Relaxed structures: Re(0001) on Mo2C(101) (ζ-Fe2N structure)

The metal film is strained to fit the substrate, and the learned potential PET-MAD placed it. DFT then relaxed the substrate's upper half and the film's two nearest planes, with the rest of the film rigid.

The substrate's slab alone (24 C and 48 Mo atoms), relaxed in r2SCAN+rVV10:
72
Lattice="-7.0197 0 0 0 -12.0799 0 0 0 29.0561" pbc="T T F"
C -4.729 -9.807 5.515
Mo -6.095 -8.302 5.5
C -4.725 -6.781 5.513
C -4.729 -3.767 5.515
Mo -6.095 -2.262 5.5
C -4.725 -0.741 5.513
C -1.283 -11.378 5.688
Mo -6.236 -11.321 5.655
Mo -6.236 -5.281 5.655
C -1.283 -5.338 5.688
Mo -3.352 -11.323 6.053
Mo -3.352 -5.283 6.053
Mo -3.399 -8.304 6.266
Mo -3.399 -2.264 6.266
Mo -1.224 -9.769 7.119
Mo -1.224 -3.729 7.119
Mo -1.192 -6.74 7.238
Mo -1.192 -0.7 7.238
C -6.771 -8.296 7.381
C -6.771 -2.256 7.381
Mo -5.309 -9.838 7.677
Mo -5.303 -6.77 7.677
Mo -5.309 -3.798 7.677
Mo -5.303 -0.73 7.677
Mo -3.076 -11.364 8.804
Mo -3.107 -8.267 8.815
Mo -3.076 -5.324 8.804
Mo -3.107 -2.227 8.815
C -5.149 -11.341 9.147
C -1.639 -9.799 9.147
C -5.149 -5.301 9.147
C -1.639 -3.759 9.147
Mo -0.207 -11.344 9.407
Mo -0.174 -8.324 9.443
Mo -0.207 -5.304 9.407
Mo -0.174 -2.284 9.443
Mo -5.028 -9.783 10.595
Mo -4.974 -6.751 10.619
Mo -5.028 -3.743 10.595
Mo -4.974 -0.711 10.619
C -3.574 -8.304 10.936
C -0.042 -6.798 10.872
C -3.574 -2.264 10.936
C -0.042 -0.758 10.872
Mo -2.115 -6.786 11.14
Mo -2.115 -0.746 11.14
Mo -2.144 -9.827 11.163
Mo -2.144 -3.787 11.163
Mo -6.925 -11.388 12.394
Mo -6.96 -8.282 12.398
Mo -6.925 -5.348 12.394
Mo -6.96 -2.242 12.398
C -1.979 -11.365 12.646
C -5.508 -9.816 12.638
C -1.979 -5.325 12.646
C -5.508 -3.776 12.638
Mo -4.039 -11.343 12.88
Mo -4.039 -5.303 12.88
Mo -4.011 -8.367 12.981
Mo -4.011 -2.328 12.981
Mo -1.744 -9.634 13.834
Mo -1.744 -3.594 13.834
Mo -1.925 -6.881 14.031
Mo -1.925 -0.841 14.031
C -3.908 -6.756 14.413
Mo -5.931 -6.748 14.387
Mo -5.931 -0.708 14.387
C -3.908 -0.716 14.413
Mo -6.163 -9.817 14.516
Mo -6.163 -3.777 14.516
C -0.405 -8.203 14.704
C -0.405 -2.163 14.704

The strained film alone (56 Re atoms), relaxed in r2SCAN+rVV10:
56
Lattice="-7.0197 0 0 0 -12.0799 0 0 0 29.0561" pbc="T T F"
Re -3.11 -11.903 16.899
Re -0.603 -11.04 16.899
Re -5.115 -10.177 16.899
Re -2.608 -9.314 16.899
Re -0.101 -8.451 16.899
Re -4.614 -7.589 16.899
Re -2.107 -6.726 16.899
Re -6.62 -5.863 16.899
Re -4.112 -5 16.899
Re -1.605 -4.137 16.899
Re -6.118 -3.274 16.899
Re -3.611 -2.412 16.899
Re -1.104 -1.549 16.899
Re -5.617 -0.686 16.899
Re -6.12 -11.326 19.061
Re -3.613 -10.463 19.061
Re -1.106 -9.6 19.061
Re -5.619 -8.738 19.061
Re -3.112 -7.875 19.061
Re -0.605 -7.012 19.061
Re -5.117 -6.149 19.061
Re -2.61 -5.286 19.061
Re -0.103 -4.423 19.061
Re -4.616 -3.56 19.061
Re -2.109 -2.698 19.061
Re -6.622 -1.835 19.061
Re -4.115 -0.972 19.061
Re -1.608 -0.109 19.061
Re -3.116 -11.901 21.418
Re -0.609 -11.038 21.418
Re -5.122 -10.175 21.418
Re -2.615 -9.312 21.418
Re -0.108 -8.45 21.418
Re -4.621 -7.587 21.418
Re -2.114 -6.724 21.418
Re -6.626 -5.861 21.418
Re -4.119 -4.998 21.418
Re -1.612 -4.135 21.418
Re -6.125 -3.272 21.418
Re -3.618 -2.409 21.418
Re -1.111 -1.547 21.418
Re -5.623 -0.684 21.418
Re -6.125 -11.326 23.643
Re -3.618 -10.463 23.643
Re -1.111 -9.6 23.643
Re -5.623 -8.737 23.643
Re -3.116 -7.874 23.643
Re -0.609 -7.011 23.643
Re -5.122 -6.149 23.643
Re -2.615 -5.286 23.643
Re -0.108 -4.423 23.643
Re -4.621 -3.56 23.643
Re -2.113 -2.697 23.643
Re -6.626 -1.834 23.643
Re -4.119 -0.971 23.643
Re -1.612 -0.109 23.643
